Relaxed structures: Re(0001) on TiO2-ended SrTiO3(001) (cubic perovskite structure)

The metal film is strained to fit the substrate, and the learned potential PET-MAD placed it. DFT then relaxed the substrate's upper half and the film's two nearest planes, with the rest of the film rigid.

The substrate's slab alone (45 O, 15 Sr and 15 Ti atoms), relaxed in r2SCAN+rVV10:
75
Lattice="3.8971 3.8971 0 -11.6912 7.7941 0 0 0 29.8081" pbc="T T F"
O -1.949 1.948 5.5
O 1.948 1.948 5.5
O -5.846 5.846 5.5
O -1.949 5.846 5.5
O -5.846 9.743 5.5
Sr 0.001 0.001 5.688
Sr -3.896 3.898 5.688
Sr 0.001 3.898 5.688
Sr -7.793 7.795 5.688
Sr -3.896 7.795 5.688
Ti -1.947 1.949 7.401
O 0 1.949 7.447
Ti 1.95 1.949 7.401
O -5.844 3.897 7.447
O -1.947 3.897 7.447
O 1.95 3.897 7.447
O -7.794 5.846 7.447
Ti -5.844 5.846 7.401
O -3.897 5.846 7.447
Ti -1.947 5.846 7.401
O 0 5.846 7.447
O -9.741 7.794 7.447
O -5.844 7.794 7.447
O -7.794 9.743 7.447
Ti -5.844 9.743 7.401
Sr 0 0 9.417
O -1.949 1.948 9.417
O 1.949 1.949 9.417
Sr -3.897 3.897 9.417
Sr 0 3.897 9.417
O -5.846 5.846 9.417
O -1.949 5.846 9.417
Sr -7.794 7.794 9.417
Sr -3.897 7.794 9.417
O -5.846 9.743 9.417
Ti -1.966 1.931 11.332
Ti 1.93 1.931 11.332
Ti -5.863 5.827 11.329
Ti -1.965 5.827 11.33
O 0.009 5.868 11.349
O -5.829 7.803 11.35
Ti -5.864 9.726 11.328
O 0.009 1.954 11.35
O -5.845 3.907 11.351
O -1.927 3.908 11.351
O 1.955 3.905 11.353
O -3.889 5.847 11.351
O -7.785 5.863 11.352
O -9.732 7.801 11.351
O -7.785 9.752 11.352
O -1.94 1.96 13.311
O -5.831 5.859 13.315
O -1.934 5.861 13.314
O -9.734 9.749 13.312
O -5.839 9.749 13.316
Sr -3.911 3.883 13.423
Sr -0.017 3.881 13.429
Sr 3.882 3.884 13.425
Sr -7.808 7.778 13.423
Sr -3.913 7.779 13.423
Ti -1.993 1.904 15.149
Ti -5.889 5.805 15.147
Ti -1.989 5.804 15.149
Ti -9.78 9.695 15.148
Ti -5.887 9.699 15.147
O 0.036 1.976 15.241
O -5.812 3.938 15.241
O -1.917 3.938 15.231
O 1.978 3.936 15.232
O -7.758 5.874 15.228
O -3.856 5.877 15.241
O 0.042 5.875 15.242
O -9.717 7.823 15.237
O -5.819 7.833 15.243
O -7.769 9.769 15.235

The substrate's slab alone (45 O, 15 Sr and 15 Ti atoms), relaxed in r2SCAN+rVV10:
75
Lattice="3.8971 3.8971 0 -11.6912 7.7941 0 0 0 29.8081" pbc="T T F"
O -1.949 1.948 5.5
O 1.948 1.948 5.5
O -5.846 5.846 5.5
O -1.949 5.846 5.5
O -5.846 9.743 5.5
Sr 0.001 0.001 5.688
Sr -3.896 3.898 5.688
Sr 0.001 3.898 5.688
Sr -7.793 7.795 5.688
Sr -3.896 7.795 5.688
Ti -1.947 1.949 7.401
O 0 1.949 7.447
Ti 1.95 1.949 7.401
O -5.844 3.897 7.447
O -1.947 3.897 7.447
O 1.95 3.897 7.447
O -7.794 5.846 7.447
Ti -5.844 5.846 7.401
O -3.897 5.846 7.447
Ti -1.947 5.846 7.401
O 0 5.846 7.447
O -9.741 7.794 7.447
O -5.844 7.794 7.447
O -7.794 9.743 7.447
Ti -5.844 9.743 7.401
Sr 0 0 9.417
O -1.949 1.948 9.417
O 1.949 1.949 9.417
Sr -3.897 3.897 9.417
Sr 0 3.897 9.417
O -5.846 5.846 9.417
O -1.949 5.846 9.417
Sr -7.794 7.794 9.417
Sr -3.897 7.794 9.417
O -5.846 9.743 9.417
Ti -1.934 1.936 11.333
Ti -5.832 5.833 11.333
Ti -1.934 5.833 11.333
Ti -9.729 9.73 11.333
Ti -5.832 9.73 11.333
O -0.007 1.956 11.353
O -5.855 3.903 11.353
O -1.958 3.903 11.353
O 1.94 3.903 11.353
O -7.801 5.853 11.353
O -3.904 5.853 11.353
O -0.007 5.853 11.353
O -9.752 7.8 11.353
O -5.855 7.8 11.353
O -7.801 9.75 11.353
O -1.961 1.96 13.315
O 1.936 1.96 13.315
O -5.858 5.858 13.315
O -1.961 5.858 13.315
O -5.858 9.755 13.315
Sr -3.88 3.88 13.422
Sr 0.018 3.88 13.422
Sr -7.777 7.777 13.422
Sr -3.88 7.777 13.422
Sr -7.777 11.674 13.422
Ti -1.9 1.9 15.153
O -0.041 1.986 15.243
O -5.883 3.938 15.244
O -1.986 3.938 15.244
O 1.911 3.938 15.244
Ti -5.797 5.797 15.153
Ti -1.9 5.797 15.153
O -7.836 5.883 15.244
O -3.939 5.883 15.243
O -0.041 5.883 15.244
O -9.78 7.835 15.244
O -5.883 7.835 15.244
Ti -9.694 9.694 15.153
Ti -5.797 9.694 15.153
O -7.836 9.78 15.243

The strained film alone (48 Re atoms), relaxed in r2SCAN+rVV10:
48
Lattice="3.8971 3.8971 0 -11.6912 7.7941 0 0 0 29.8081" pbc="T T F"
Re -0.089 2.727 17.497
Re -2.687 3.377 17.497
Re -5.285 4.026 17.497
Re 1.859 4.676 17.497
Re -0.739 5.325 17.497
Re -3.337 5.975 17.497
Re -5.935 6.624 17.497
Re -8.533 7.274 17.497
Re -11.131 7.923 17.497
Re -3.986 8.573 17.497
Re -6.584 9.222 17.497
Re -9.183 9.872 17.497
Re 0.999 1.637 19.621
Re -1.599 2.286 19.621
Re -4.197 2.936 19.621
Re 2.948 3.585 19.621
Re 0.35 4.235 19.621
Re -2.248 4.884 19.621
Re -4.846 5.534 19.621
Re -7.444 6.183 19.621
Re -10.042 6.833 19.621
Re -2.898 7.483 19.621
Re -5.496 8.132 19.621
Re -8.094 8.781 19.621
Re -0.093 2.73 21.94
Re -2.691 3.38 21.94
Re -5.289 4.029 21.94
Re 1.855 4.679 21.94
Re -0.743 5.328 21.94
Re -3.341 5.978 21.94
Re -5.939 6.628 21.94
Re -8.537 7.277 21.94
Re -11.135 7.927 21.94
Re -3.99 8.576 21.94
Re -6.588 9.226 21.94
Re -9.186 9.875 21.94
Re 0.989 1.648 24.165
Re -1.609 2.297 24.165
Re -4.207 2.947 24.165
Re 2.938 3.596 24.165
Re 0.34 4.246 24.165
Re -2.258 4.895 24.165
Re -4.856 5.545 24.165
Re -7.454 6.195 24.165
Re -10.052 6.844 24.165
Re -2.908 7.494 24.165
Re -5.506 8.143 24.165
Re -8.104 8.793 24.165
